Relaxed structures: P6322 Ni3N(10-11) on P63/mmc Zr3Al3C5(0001)

3 cells of Ni3N(10-11) on 8 of Zr3Al3C5(0001), with [1-10-1] along [5-4-10]; the film is strained by +0.0% and −2.4% in the plane and +1.4% along its normal. The learned potential PET-MAD placed the film on the substrate, for up to three pairs of terminations. DFT then relaxed up to 6 Å on each side of the interface, with the rest of the substrate held and the rest of the film rigid, and the same atoms of each slab alone.

The interface (24 Al, 40 C, 24 N, 72 Ni and 24 Zr atoms), relaxed in r2SCAN+rVV10:
184
Lattice="-1.6721 8.6887 0 -8.3607 -2.8962 0 0 0 38.4" pbc="T T F"
Al -6.692 -0.002 7.094
Al -3.348 -0.002 7.094
Al -0.003 -0.002 7.094
Al -8.364 2.894 7.094
Al -5.02 2.894 7.094
Al -1.675 2.894 7.094
Al -6.692 5.79 7.094
Al -3.348 5.79 7.094
C -6.692 -1.933 7.296
C -8.364 0.963 7.296
C -5.02 0.963 7.296
C -1.676 0.963 7.296
C -6.692 3.859 7.296
C -3.348 3.859 7.296
C -5.02 6.755 7.296
C -1.676 6.755 7.296
Al -6.687 -1.93 9.261
Al -8.359 0.966 9.261
Al -5.015 0.966 9.261
Al -1.671 0.966 9.261
Al -6.687 3.863 9.261
Al -3.343 3.863 9.261
Al -5.015 6.759 9.261
Al -1.671 6.759 9.261
C -8.36 -2.895 10.142
C -6.687 0.001 10.142
C -3.343 0.001 10.142
C -8.36 2.897 10.142
C -5.015 2.897 10.142
C -1.671 2.897 10.142
C -6.687 5.794 10.142
C -3.343 5.794 10.142
Zr -8.361 -0.965 11.567
Zr -5.016 -0.965 11.567
Zr -6.689 1.931 11.567
Zr -3.344 1.931 11.567
Zr -8.361 4.827 11.567
Zr -5.016 4.827 11.567
Zr -1.672 4.827 11.567
Zr -3.344 7.723 11.567
C -6.689 -1.931 12.82
C -8.361 0.965 12.82
C -5.016 0.965 12.82
C -1.672 0.965 12.82
C -6.689 3.862 12.82
C -3.344 3.862 12.82
C -5.016 6.758 12.82
C -1.672 6.758 12.82
Zr -6.684 -0.005 14.21
Zr -3.342 -0.009 14.189
Zr -8.357 2.901 14.227
Zr -5.016 2.902 14.207
Zr -1.666 2.897 14.195
Zr -10.02 5.785 14.216
Zr -6.691 5.791 14.228
Zr -3.332 5.793 14.21
C -8.337 -0.963 15.585
C -5.023 -0.974 15.591
C -6.692 1.947 15.612
C -3.35 1.937 15.557
C -8.346 4.826 15.641
C -5.026 4.822 15.605
C -1.662 4.835 15.595
C -3.33 7.708 15.573
Zr -5.002 0.973 16.821
Zr -1.675 0.959 16.786
Zr -6.699 -1.921 16.919
Zr -8.36 0.945 16.851
Zr -6.68 3.856 16.923
Zr -3.333 3.881 16.852
Zr -4.999 6.753 16.858
Zr -1.673 6.766 16.921
C -3.333 0.037 18.181
C -1.692 2.908 18.254
C -0.042 0.002 18.418
C -5.005 2.864 18.447
C -3.315 5.81 18.372
C -6.729 -0.077 18.466
C -8.355 2.905 18.522
C -6.613 5.835 18.55
Al -3.263 1.878 19.033
Al -4.894 -0.806 19.089
Al -1.635 4.703 19.147
Al -8.595 -0.958 19.164
Al -6.744 1.841 19.172
Al -4.955 4.804 19.223
Al -3.477 7.895 19.157
Al -8.33 4.91 19.274
Ni -3.053 6.005 20.351
Ni -6.751 -1.037 20.491
Ni -4.916 2.574 20.467
Ni -0.173 0.045 20.677
Ni -8.485 2.904 20.686
Ni -6.211 6.349 20.777
Ni -2.315 1.27 21.076
Ni -4.46 0.228 21.507
Ni -6.876 1.082 21.476
Ni -4.603 4.696 21.618
Ni -2.014 4.246 21.777
Ni -8.117 5.187 21.77
N -7.458 -1.966 21.989
Ni -8.641 -0.556 22.034
Ni -4.062 7.5 21.994
N -5.336 1.806 22.066
N -3.186 5.734 22.114
Ni -6.431 3.333 22.32
N -4.222 -1.395 22.377
N -2.051 2.516 22.432
N -8.265 3.479 22.445
Ni -1.716 6.685 22.656
Ni -6.05 -1.14 22.843
Ni -3.848 2.658 22.777
Ni -8.327 1.819 23.247
Ni -6.046 5.664 23.271
Ni -2.029 0.878 23.375
Ni -7.981 -2.612 23.686
Ni -5.742 1.187 23.777
Ni -3.523 5.074 23.808
Ni -3.951 -0.659 24.101
Ni -1.808 3.216 24.19
Ni -7.965 4.19 24.203
Ni -7.66 -0.241 24.642
Ni -5.409 3.62 24.667
Ni -3.156 7.482 24.666
N -2.605 0.25 24.981
N -8.754 1.226 24.952
N -6.529 5.088 24.959
Ni -3.657 1.772 25.213
Ni -1.432 5.641 25.19
Ni -7.558 6.619 25.191
N -7.718 -1.923 25.419
N -5.488 1.937 25.444
N -3.26 5.813 25.461
Ni -1.169 1.179 25.723
Ni -7.319 2.139 25.681
Ni -5.093 6.009 25.691
Ni -5.559 0.239 26.167
Ni -3.329 4.101 26.167
Ni -9.46 5.066 26.167
Ni -3.095 -0.339 26.651
Ni -0.865 3.523 26.651
Ni -6.997 4.488 26.651
Ni -7.492 -1.22 27.148
Ni -5.262 2.642 27.148
Ni -3.033 6.503 27.148
Ni -2.724 2.068 27.596
Ni -8.855 3.033 27.596
Ni -6.625 6.895 27.596
N -6.048 -0.323 27.874
N -3.818 3.539 27.874
N -1.589 7.4 27.874
Ni -0.981 0.214 28.099
Ni -7.112 1.18 28.099
Ni -4.883 5.041 28.099
N -2.812 0.384 28.355
N -8.943 1.35 28.355
N -6.714 5.211 28.355
Ni -4.635 0.61 28.623
Ni -2.405 4.472 28.623
Ni -8.537 5.437 28.623
Ni -0.678 2.535 29.054
Ni -6.809 3.501 29.054
Ni -4.579 7.362 29.054
Ni -6.52 -0.936 29.578
Ni -4.291 2.926 29.578
Ni -2.061 6.788 29.578
Ni -2.553 1.077 30.059
Ni -8.684 2.043 30.059
Ni -6.454 5.904 30.059
Ni -8.41 -2.357 30.53
Ni -6.181 1.504 30.53
Ni -3.951 5.366 30.53
N -1.147 2.008 30.82
N -7.279 2.974 30.82
N -5.049 6.835 30.82
Ni -4.476 -0.43 30.971
Ni -2.247 3.431 30.971
Ni -8.378 4.397 30.971
N -6.204 -0.129 31.227
N -3.974 3.733 31.227
N -1.745 7.594 31.227
Ni -7.983 -0.064 31.321
Ni -5.754 3.797 31.321
Ni -3.524 7.659 31.321

The strained slab of P6322 Ni3N(10-11) alone (24 N and 72 Ni atoms), relaxed in r2SCAN+rVV10:
96
Lattice="-1.6721 8.6887 0 -8.3607 -2.8962 0 0 0 24" pbc="T T F"
Ni -6.813 -1.238 6.567
Ni -4.583 2.623 6.567
Ni -2.353 6.485 6.567
Ni -2.379 1.655 7.044
Ni -8.51 2.62 7.044
Ni -6.281 6.482 7.044
Ni -0.629 0.028 7.459
Ni -6.76 0.993 7.459
Ni -4.53 4.855 7.459
Ni -4.279 0.348 7.813
Ni -2.05 4.21 7.813
Ni -8.181 5.175 7.813
N -7.53 -1.984 7.984
N -5.3 1.877 7.984
N -3.07 5.739 7.984
Ni -8.586 -0.467 8.272
Ni -6.357 3.394 8.272
Ni -4.128 7.256 8.272
N -4.282 -1.325 8.546
N -2.052 2.537 8.546
N -8.183 3.502 8.546
Ni -6.104 -1.113 8.908
Ni -3.874 2.749 8.908
Ni -1.645 6.611 8.908
Ni -2.098 0.831 9.348
Ni -8.229 1.796 9.348
Ni -5.999 5.658 9.348
Ni -7.983 -2.612 9.803
Ni -5.754 1.249 9.803
Ni -3.524 5.111 9.803
Ni -4.026 -0.631 10.287
Ni -1.796 3.23 10.287
Ni -7.927 4.196 10.287
Ni -7.62 -0.219 10.753
Ni -5.39 3.642 10.753
Ni -3.161 7.504 10.753
N -2.606 0.278 11.038
N -8.737 1.243 11.038
N -6.507 5.105 11.038
Ni -3.66 1.783 11.274
Ni -1.43 5.645 11.274
Ni -7.561 6.61 11.274
N -7.72 -1.911 11.495
N -5.49 1.951 11.495
N -3.261 5.812 11.495
Ni -1.177 1.198 11.769
Ni -7.308 2.163 11.769
Ni -5.078 6.025 11.769
Ni -5.553 0.255 12.238
Ni -3.323 4.116 12.238
Ni -9.454 5.082 12.238
Ni -3.089 -0.323 12.721
Ni -0.86 3.538 12.721
Ni -6.991 4.504 12.721
Ni -7.486 -1.205 13.218
Ni -5.256 2.657 13.218
Ni -3.027 6.519 13.218
Ni -2.718 2.083 13.666
Ni -8.849 3.048 13.666
Ni -6.62 6.91 13.666
N -6.042 -0.308 13.945
N -3.812 3.554 13.945
N -1.583 7.415 13.945
Ni -0.975 0.23 14.17
Ni -7.106 1.195 14.17
Ni -4.877 5.057 14.17
N -2.806 0.4 14.425
N -8.938 1.365 14.425
N -6.708 5.227 14.425
Ni -4.629 0.625 14.693
Ni -2.4 4.487 14.693
Ni -8.531 5.452 14.693
Ni -0.672 2.55 15.124
Ni -6.803 3.516 15.124
Ni -4.573 7.377 15.124
Ni -6.515 -0.92 15.648
Ni -4.285 2.941 15.648
Ni -2.055 6.803 15.648
Ni -2.547 1.093 16.129
Ni -8.678 2.058 16.129
Ni -6.448 5.92 16.129
Ni -8.405 -2.342 16.6
Ni -6.175 1.519 16.6
Ni -3.945 5.381 16.6
N -1.142 2.023 16.891
N -7.273 2.989 16.891
N -5.043 6.85 16.891
Ni -4.471 -0.415 17.042
Ni -2.241 3.447 17.042
Ni -8.372 4.412 17.042
N -6.198 -0.114 17.298
N -3.969 3.748 17.298
N -1.739 7.609 17.298
Ni -7.977 -0.049 17.392
Ni -5.748 3.812 17.392
Ni -3.518 7.674 17.392

The interface (24 Al, 40 C, 24 N, 72 Ni and 24 Zr atoms), relaxed in r2SCAN+rVV10:
184
Lattice="-1.6721 8.6887 0 -8.3607 -2.8962 0 0 0 38.4" pbc="T T F"
Al -6.692 -0.002 7.075
Al -3.348 -0.002 7.075
Al -0.003 -0.002 7.075
Al -8.364 2.894 7.075
Al -5.02 2.894 7.075
Al -1.675 2.894 7.075
Al -6.692 5.79 7.075
Al -3.348 5.79 7.075
C -6.692 -1.933 7.277
C -8.364 0.963 7.277
C -5.02 0.963 7.277
C -1.676 0.963 7.277
C -6.692 3.859 7.277
C -3.348 3.859 7.277
C -5.02 6.755 7.277
C -1.676 6.755 7.277
Al -6.687 -1.93 9.242
Al -8.359 0.966 9.242
Al -5.015 0.966 9.242
Al -1.671 0.966 9.242
Al -6.687 3.863 9.242
Al -3.343 3.863 9.242
Al -5.015 6.759 9.242
Al -1.671 6.759 9.242
C -8.36 -2.895 10.123
C -6.687 0.001 10.123
C -3.343 0.001 10.123
C -8.36 2.897 10.123
C -5.015 2.897 10.123
C -1.671 2.897 10.123
C -6.687 5.794 10.123
C -3.343 5.794 10.123
Zr -8.361 -0.965 11.547
Zr -5.016 -0.965 11.547
Zr -6.689 1.931 11.547
Zr -3.344 1.931 11.547
Zr -8.361 4.827 11.547
Zr -5.016 4.827 11.547
Zr -1.672 4.827 11.547
Zr -3.344 7.723 11.547
C -6.689 -1.931 12.801
C -8.361 0.965 12.801
C -5.016 0.965 12.801
C -1.672 0.965 12.801
C -6.689 3.862 12.801
C -3.344 3.862 12.801
C -5.016 6.758 12.801
C -1.672 6.758 12.801
Zr -6.684 -0.001 14.203
Zr -3.351 0.002 14.193
Zr -8.347 2.883 14.184
Zr -5.012 2.889 14.207
Zr -1.667 2.892 14.197
Zr -10.025 5.793 14.175
Zr -6.683 5.786 14.192
Zr -3.341 5.784 14.176
C -8.344 4.825 15.546
C -8.359 -0.971 15.575
C -5.011 -0.961 15.593
C -6.677 1.918 15.598
C -3.346 1.93 15.606
C -5.004 4.819 15.58
C -1.671 4.808 15.559
C -3.353 7.732 15.556
Zr -6.688 -1.934 16.843
Zr -1.666 0.955 16.825
Zr -5.01 6.745 16.822
Zr -1.658 6.752 16.773
Zr -8.357 0.963 16.886
Zr -5.026 0.958 16.91
Zr -6.695 3.851 16.856
Zr -3.324 3.871 16.855
C -8.378 2.912 18.245
C -10.024 5.756 18.265
C -3.338 5.805 18.286
C -6.677 -0.046 18.4
C -6.696 5.732 18.409
C -3.307 0.005 18.467
C -5.031 2.901 18.502
C -1.618 2.971 18.505
Al -3.262 7.697 19.032
Al -8.482 4.749 19.087
Al -4.936 4.894 19.104
Al -1.696 5.042 19.148
Al -8.427 -1.148 19.15
Al -4.94 -1.049 19.163
Al -6.795 2.012 19.231
Al -3.309 2.005 19.174
Ni -6.744 -0.123 20.376
Ni -6.773 5.384 20.461
Ni -3.04 0.062 20.552
Ni -0.778 3.514 20.581
Ni -5.026 3.155 20.693
Ni -2.931 6.994 21.21
Ni -8.774 3.582 21.319
Ni -2.7 2.513 21.516
Ni -4.883 -1.16 21.639
Ni -0.816 0.808 21.704
N -3.763 3.981 21.725
N -9.865 5.019 21.727
Ni -6.945 1.855 21.777
N -6.004 0.279 21.943
Ni -4.738 5.503 21.873
N -8.774 1.762 22.041
Ni -2.245 4.891 22.138
N -2.654 0.815 22.182
N -6.577 5.755 22.213
Ni -8.432 5.949 22.3
Ni -4.511 1.137 22.417
Ni -6.645 4.03 22.872
Ni -2.731 -0.849 22.957
Ni -8.879 0.133 22.959
Ni -4.203 3.41 23.399
Ni -1.871 7.253 23.418
Ni -6.474 -0.5 23.478
Ni -8.537 2.506 23.777
Ni -2.412 1.524 23.896
Ni -6.334 6.373 23.939
Ni -8.294 -1.931 24.323
Ni -6.059 1.951 24.327
Ni -3.78 5.809 24.295
N -1.01 2.459 24.635
N -7.152 3.421 24.593
N -4.89 7.275 24.644
Ni -4.294 0.105 24.845
Ni -2.056 3.988 24.825
Ni -8.184 4.933 24.844
N -6.12 0.283 25.13
N -3.88 4.142 25.093
N -1.649 7.986 25.11
Ni -5.716 4.324 25.349
Ni -1.802 -0.503 25.381
Ni -7.953 0.486 25.372
Ni -6.184 -1.423 25.835
Ni -3.951 2.445 25.821
Ni -1.71 6.289 25.823
Ni -1.489 1.861 26.321
Ni -7.62 2.826 26.321
Ni -5.391 6.688 26.321
Ni -5.886 0.975 26.803
Ni -3.656 4.837 26.803
Ni -9.787 5.802 26.803
Ni -3.351 0.399 27.267
Ni -1.122 4.261 27.267
Ni -7.253 5.226 27.267
N -6.671 -1.978 27.537
N -4.441 1.883 27.537
N -2.212 5.745 27.537
Ni -7.735 -0.479 27.786
Ni -5.505 3.383 27.786
Ni -3.276 7.245 27.786
N -1.211 2.567 28.012
N -7.342 3.532 28.012
N -5.112 7.394 28.012
Ni -5.258 -1.056 28.301
Ni -3.029 2.806 28.301
Ni -9.16 3.771 28.301
Ni -1.296 0.855 28.729
Ni -7.427 1.82 28.729
Ni -5.197 5.682 28.729
Ni -4.935 1.281 29.2
Ni -2.706 5.142 29.2
Ni -8.837 6.108 29.2
Ni -3.153 -0.619 29.729
Ni -0.923 3.243 29.729
Ni -7.054 4.208 29.729
Ni -6.829 -0.208 30.306
Ni -4.599 3.654 30.306
Ni -2.369 7.515 30.306
N -1.769 0.33 30.473
N -7.901 1.296 30.473
N -5.671 5.157 30.473
Ni -2.848 1.781 30.705
Ni -8.979 2.746 30.705
Ni -6.75 6.608 30.705
N -6.868 -1.893 31.017
Ni -0.315 1.202 31.049
N -4.638 1.969 31.017
Ni -6.446 2.168 31.049
N -2.409 5.83 31.017
Ni -4.217 6.029 31.049
Ni -4.692 0.224 31.342
Ni -2.463 4.086 31.342
Ni -8.594 5.051 31.342

The strained slab of P6322 Ni3N(10-11) alone (24 N and 72 Ni atoms), relaxed in r2SCAN+rVV10:
96
Lattice="-1.6721 8.6887 0 -8.3607 -2.8962 0 0 0 24" pbc="T T F"
Ni -2.963 -0.129 6.652
Ni -0.734 3.731 6.652
Ni -6.865 4.699 6.652
Ni -7.379 -0.705 7.154
Ni -5.15 3.158 7.154
Ni -2.92 7.019 7.154
Ni -4.867 -1.278 7.495
Ni -2.638 2.584 7.495
Ni -8.769 3.55 7.495
N -5.946 0.169 7.664
N -3.717 4.03 7.664
N -9.848 4.996 7.664
Ni -0.821 0.726 7.861
Ni -6.952 1.691 7.861
Ni -4.722 5.553 7.861
N -2.672 0.864 8.074
N -8.803 1.829 8.074
N -6.573 5.691 8.075
Ni -4.517 1.08 8.339
Ni -2.287 4.941 8.339
Ni -8.419 5.907 8.34
Ni -2.734 -0.839 8.956
Ni -8.865 0.126 8.956
Ni -6.635 3.988 8.956
Ni -6.373 -0.449 9.404
Ni -4.144 3.413 9.404
Ni -1.914 7.274 9.404
Ni -2.432 1.527 9.872
Ni -8.563 2.492 9.872
Ni -6.334 6.354 9.873
Ni -8.253 -1.912 10.328
Ni -6.024 1.95 10.328
Ni -3.794 5.811 10.328
N -1.013 2.445 10.623
N -7.144 3.41 10.623
N -4.915 7.271 10.623
Ni -4.284 0.103 10.834
Ni -2.055 3.964 10.833
Ni -8.186 4.93 10.834
N -6.112 0.27 11.089
N -3.882 4.131 11.089
N -1.653 7.993 11.089
Ni -1.808 -0.496 11.362
Ni -7.94 0.469 11.362
Ni -5.71 4.331 11.362
Ni -6.178 -1.428 11.822
Ni -3.949 2.434 11.822
Ni -1.719 6.295 11.822
Ni -1.486 1.853 12.314
Ni -7.617 2.818 12.314
Ni -5.388 6.68 12.314
Ni -5.883 0.967 12.796
Ni -3.653 4.829 12.796
Ni -9.784 5.794 12.796
Ni -3.348 0.391 13.26
Ni -1.119 4.253 13.26
Ni -7.25 5.218 13.26
N -6.668 -1.986 13.53
N -4.438 1.875 13.53
N -2.209 5.737 13.53
Ni -7.732 -0.487 13.78
Ni -5.502 3.375 13.78
Ni -3.272 7.237 13.78
N -1.207 2.559 14.006
N -7.338 3.524 14.006
N -5.109 7.386 14.006
Ni -5.255 -1.064 14.294
Ni -3.026 2.798 14.294
Ni -9.157 3.763 14.294
Ni -1.293 0.847 14.723
Ni -7.424 1.812 14.723
Ni -5.194 5.674 14.723
Ni -4.932 1.273 15.193
Ni -2.703 5.134 15.193
Ni -8.834 6.1 15.193
Ni -3.15 -0.627 15.722
Ni -0.92 3.235 15.722
Ni -7.051 4.2 15.722
Ni -6.825 -0.216 16.299
Ni -4.596 3.646 16.299
Ni -2.366 7.507 16.299
N -1.766 0.322 16.466
N -7.897 1.288 16.466
N -5.668 5.149 16.466
Ni -2.845 1.773 16.699
Ni -8.976 2.738 16.699
Ni -6.747 6.6 16.699
N -6.865 -1.901 17.01
Ni -0.312 1.194 17.043
N -4.635 1.961 17.01
Ni -6.443 2.16 17.043
N -2.406 5.822 17.01
Ni -4.213 6.021 17.043
Ni -4.689 0.216 17.335
Ni -2.46 4.078 17.335
Ni -8.591 5.043 17.335

The interface (24 Al, 40 C, 24 N, 72 Ni and 24 Zr atoms), relaxed in r2SCAN+rVV10:
184
Lattice="-1.6721 8.6887 0 -8.3607 -2.8962 0 0 0 38.4" pbc="T T F"
Al -6.692 -0.002 6.989
Al -3.348 -0.002 6.989
Al -0.003 -0.002 6.989
Al -8.364 2.894 6.989
Al -5.02 2.894 6.989
Al -1.675 2.894 6.989
Al -6.692 5.79 6.989
Al -3.348 5.79 6.989
C -6.692 -1.933 7.191
C -8.364 0.963 7.191
C -5.02 0.963 7.191
C -1.676 0.963 7.191
C -6.692 3.859 7.191
C -3.348 3.859 7.191
C -5.02 6.755 7.191
C -1.676 6.755 7.191
Al -6.687 -1.93 9.156
Al -8.359 0.966 9.156
Al -5.015 0.966 9.156
Al -1.671 0.966 9.156
Al -6.687 3.863 9.156
Al -3.343 3.863 9.156
Al -5.015 6.759 9.156
Al -1.671 6.759 9.156
C -8.36 -2.895 10.037
C -6.687 0.001 10.037
C -3.343 0.001 10.037
C -8.36 2.897 10.037
C -5.015 2.897 10.037
C -1.671 2.897 10.037
C -6.687 5.794 10.037
C -3.343 5.794 10.037
Zr -8.361 -0.965 11.462
Zr -5.016 -0.965 11.462
Zr -6.689 1.931 11.462
Zr -3.344 1.931 11.462
Zr -8.361 4.827 11.462
Zr -5.016 4.827 11.462
Zr -1.672 4.827 11.462
Zr -3.344 7.723 11.462
C -6.689 -1.931 12.715
C -8.361 0.965 12.715
C -5.016 0.965 12.715
C -1.672 0.965 12.715
C -6.689 3.862 12.715
C -3.344 3.862 12.715
C -5.016 6.758 12.715
C -1.672 6.758 12.715
Zr -6.679 -0.001 14.102
Zr -3.341 0.004 14.121
Zr -0.002 0.003 14.097
Zr -8.354 2.89 14.092
Zr -5.005 2.894 14.112
Zr -1.673 2.898 14.121
Zr -6.678 5.793 14.098
Zr -3.343 5.794 14.114
C -8.369 -0.966 15.484
C -5.006 -0.958 15.48
C -6.679 1.922 15.481
C -3.335 1.936 15.521
C -8.363 4.829 15.457
C -4.992 4.827 15.489
C -1.678 4.82 15.491
C -3.344 7.732 15.491
Zr -6.686 -1.923 16.735
Zr -6.681 3.861 16.737
Zr -1.661 6.768 16.729
Zr -8.327 0.961 16.767
Zr -5.018 0.967 16.795
Zr -1.663 0.965 16.802
Zr -3.345 3.869 16.799
Zr -5.026 6.767 16.776
C -8.331 2.919 18.149
C -6.7 0.001 18.241
C -6.71 5.801 18.159
C -3.361 -0.036 18.343
C -5.011 2.912 18.298
C -1.682 8.674 18.255
C -1.646 2.897 18.425
C -3.313 5.782 18.376
Al -8.368 4.828 18.926
Al -1.544 4.921 18.99
Al -8.284 -1.008 19.121
Al -5.129 -1.021 19.053
Al -3.367 1.936 19.113
Al -6.704 1.973 19.078
Al -5.121 4.836 19.059
Al -3.313 7.712 19.085
Ni -3.449 -0.401 20.528
Ni -1.367 3.174 20.536
Ni -3.324 5.5 20.541
Ni -7.39 4.181 20.917
Ni -7.496 -2.546 20.966
N -3.434 1.432 20.989
N -1.35 4.987 20.98
Ni -5.326 1.505 21.097
Ni -1.603 0.955 21.336
Ni -7.825 1.862 21.28
N -7.391 5.949 21.279
Ni -5.566 5.877 21.314
Ni -5.618 -0.951 21.616
N -4.37 4.509 21.721
N -2.246 8.198 21.713
N -6.673 0.54 21.759
Ni -9.638 3.778 21.765
Ni -3.381 3.01 21.956
Ni -8.099 -0.43 22.335
Ni -3.717 7.361 22.367
Ni -5.758 3.571 22.473
Ni -3.728 0.579 22.832
Ni -1.467 4.399 22.803
Ni -7.679 5.376 22.987
Ni -0.087 0.119 23.372
Ni -6.216 1.09 23.434
Ni -3.921 5.023 23.392
Ni -7.951 3.017 23.738
Ni -1.823 2.067 23.784
Ni -5.739 6.926 23.811
N -8.372 -1.069 24.092
N -6.137 2.811 24.117
N -3.912 6.702 24.117
Ni -6.534 -1.201 24.324
Ni -4.283 2.658 24.347
Ni -2.06 6.506 24.319
N -3.24 1.153 24.547
N -0.996 5.012 24.531
N -7.132 6.003 24.611
Ni -2.148 -0.31 24.831
Ni -8.294 0.627 24.814
Ni -6.051 4.505 24.856
Ni -4.658 0.244 25.301
Ni -2.422 4.107 25.294
Ni -8.574 5.073 25.314
Ni -0.275 1.133 25.792
Ni -6.406 2.098 25.792
Ni -4.177 5.96 25.792
Ni -2.745 1.701 26.288
Ni -8.876 2.666 26.288
Ni -6.647 6.528 26.288
Ni -6.736 -0.247 26.731
Ni -4.506 3.615 26.731
Ni -2.276 7.476 26.731
N -4.911 -0.453 27.01
N -2.681 3.408 27.01
N -8.813 4.374 27.01
Ni -3.079 -0.619 27.257
Ni -0.85 3.243 27.257
Ni -6.981 4.208 27.257
N -8.164 -1.172 27.479
N -5.934 2.689 27.479
N -3.705 6.551 27.479
Ni -4.815 1.23 27.773
Ni -2.586 5.092 27.773
Ni -8.717 6.057 27.773
Ni -1.238 0.809 28.22
Ni -7.369 1.775 28.22
Ni -5.139 5.637 28.22
Ni -5.166 -1.162 28.702
Ni -2.937 2.699 28.702
Ni -9.068 3.665 28.702
Ni -7.685 -0.602 29.151
Ni -5.456 3.26 29.151
Ni -3.226 7.122 29.151
Ni -3.316 0.368 29.758
Ni -1.086 4.23 29.758
Ni -7.217 5.195 29.758
N -1.463 0.144 29.994
N -7.594 1.109 29.994
N -5.365 4.971 29.994
Ni -5.755 0.96 30.239
Ni -3.525 4.821 30.239
Ni -9.656 5.787 30.239
N -4.731 -0.551 30.464
N -2.502 3.311 30.464
N -8.633 4.276 30.464
Ni -1.433 1.845 30.625
Ni -7.564 2.811 30.625
Ni -5.334 6.673 30.625
Ni -6.193 -1.433 30.932
Ni -3.964 2.429 30.932
Ni -1.734 6.291 30.932
Ni -7.887 0.128 31.438
Ni -5.657 3.989 31.438
Ni -3.428 7.851 31.438

The strained slab of P6322 Ni3N(10-11) alone (24 N and 72 Ni atoms), relaxed in r2SCAN+rVV10:
96
Lattice="-1.6721 8.6887 0 -8.3607 -2.8962 0 0 0 24" pbc="T T F"
Ni -3.481 -0.491 6.649
Ni -1.251 3.371 6.649
Ni -7.383 4.336 6.649
Ni -7.472 -2.43 6.945
Ni -5.243 1.432 6.944
Ni -3.013 5.293 6.945
N -3.438 1.228 7.026
N -1.208 5.089 7.026
N -7.34 6.055 7.025
Ni -1.639 1.064 7.33
Ni -7.77 2.03 7.33
Ni -5.54 5.892 7.331
N -6.69 0.562 7.518
N -4.46 4.424 7.518
N -2.231 8.286 7.518
Ni -5.623 -0.936 7.695
Ni -3.394 2.925 7.696
Ni -9.525 3.891 7.695
Ni -8.071 -0.369 8.276
Ni -5.842 3.492 8.276
Ni -3.612 7.354 8.276
Ni -3.744 0.556 8.808
Ni -1.515 4.418 8.808
Ni -7.646 5.384 8.808
Ni -0.09 0.137 9.265
Ni -6.221 1.103 9.265
Ni -3.992 4.965 9.265
Ni -1.818 2.08 9.712
Ni -7.949 3.045 9.712
Ni -5.719 6.907 9.712
N -8.357 -1.061 9.995
N -6.127 2.8 9.995
N -3.898 6.662 9.995
Ni -6.517 -1.199 10.208
Ni -4.288 2.663 10.208
Ni -2.058 6.524 10.208
N -3.23 1.164 10.466
N -1.001 5.025 10.466
N -7.132 5.99 10.467
Ni -2.144 -0.327 10.725
Ni -8.275 0.639 10.725
Ni -6.046 4.5 10.725
Ni -4.669 0.256 11.207
Ni -2.439 4.118 11.207
Ni -8.57 5.083 11.206
Ni -0.275 1.133 11.688
Ni -6.406 2.098 11.688
Ni -4.176 5.96 11.688
Ni -2.744 1.7 12.184
Ni -8.876 2.666 12.184
Ni -6.646 6.527 12.184
Ni -6.735 -0.247 12.627
Ni -4.505 3.614 12.627
Ni -2.276 7.476 12.627
N -4.91 -0.454 12.906
N -2.681 3.408 12.906
N -8.812 4.373 12.906
Ni -3.078 -0.619 13.152
Ni -0.849 3.243 13.152
Ni -6.98 4.208 13.152
N -8.163 -1.173 13.375
N -5.934 2.689 13.375
N -3.704 6.55 13.375
Ni -4.815 1.23 13.669
Ni -2.585 5.092 13.669
Ni -8.716 6.057 13.669
Ni -1.237 0.809 14.116
Ni -7.368 1.775 14.116
Ni -5.139 5.636 14.116
Ni -5.166 -1.162 14.598
Ni -2.936 2.699 14.598
Ni -9.067 3.665 14.598
Ni -7.685 -0.602 15.046
Ni -5.455 3.26 15.046
Ni -3.226 7.121 15.046
Ni -3.315 0.368 15.654
Ni -1.085 4.229 15.654
Ni -7.217 5.195 15.654
N -1.463 0.143 15.89
N -7.594 1.109 15.89
N -5.364 4.97 15.89
Ni -5.754 0.959 16.135
Ni -3.524 4.821 16.135
Ni -9.656 5.786 16.135
N -4.731 -0.551 16.36
N -2.501 3.31 16.36
N -8.633 4.276 16.36
Ni -1.432 1.845 16.521
Ni -7.563 2.811 16.521
Ni -5.334 6.672 16.521
Ni -6.193 -1.433 16.828
Ni -3.963 2.429 16.828
Ni -1.734 6.29 16.828
Ni -7.886 0.127 17.334
Ni -5.657 3.989 17.334
Ni -3.427 7.851 17.334
